Relaxed surfaces of NaClTe2Hf8Si8As4Cu4Se2 (P4/nmm)

Miller indices refer to the conventional cell with roughly a = 3.6 Å, c = 81.1 Å. A slab's termination, or an adsorbate's site, needn't be the most stable one. Unless it was free, the lattice is the bulk crystal's, which may come from another functional.

A (001) slab (8 As, 2 Cl, 8 Cu, 16 Hf, 2 Na, 4 Se, 16 Si and 4 Te atoms), relaxed in r2SCAN+rVV10:
60
Lattice="3.6282 0 0 0 3.6282 0 0 0 93.1696" pbc="T T F"
Te 2.721 2.721 7.478
Hf 0.907 0.907 8.889
Si 2.721 0.907 10.973
Si 0.907 2.721 10.973
Hf 2.721 2.721 13.091
As 0.907 0.907 14.044
Cu 2.721 0.907 15.761
Cu 0.907 2.721 15.761
As 2.721 2.721 17.474
Hf 0.907 0.907 18.445
Si 2.721 0.907 20.549
Si 0.907 2.721 20.549
Hf 2.721 2.721 22.663
Se 0.907 0.907 23.667
Se 2.721 2.721 25.686
Hf 0.907 0.907 26.69
Si 2.721 0.907 28.804
Si 0.907 2.721 28.804
Hf 2.721 2.721 30.907
As 0.907 0.907 31.878
Cu 2.721 0.907 33.591
Cu 0.907 2.721 33.591
As 2.721 2.721 35.308
Hf 0.907 0.907 36.26
Si 2.721 0.907 38.378
Si 0.907 2.721 38.378
Hf 2.721 2.721 40.461
Te 0.907 0.907 41.862
Cl 2.721 2.721 45.074
Na 0.907 0.907 45.272
Na 2.721 2.721 47.897
Cl 0.907 0.907 48.096
Te 2.721 2.721 51.307
Hf 0.907 0.907 52.708
Si 2.721 0.907 54.792
Si 0.907 2.721 54.792
Hf 2.721 2.721 56.909
As 0.907 0.907 57.862
Cu 2.721 0.907 59.578
Cu 0.907 2.721 59.578
As 2.721 2.721 61.291
Hf 0.907 0.907 62.262
Si 2.721 0.907 64.366
Si 0.907 2.721 64.366
Hf 2.721 2.721 66.48
Se 0.907 0.907 67.484
Se 2.721 2.721 69.503
Hf 0.907 0.907 70.507
Si 2.721 0.907 72.621
Si 0.907 2.721 72.621
Hf 2.721 2.721 74.724
As 0.907 0.907 75.695
Cu 2.721 0.907 77.409
Cu 0.907 2.721 77.409
As 2.721 2.721 79.125
Hf 0.907 0.907 80.079
Si 2.721 0.907 82.197
Si 0.907 2.721 82.197
Hf 2.721 2.721 84.281
Te 0.907 0.907 85.692
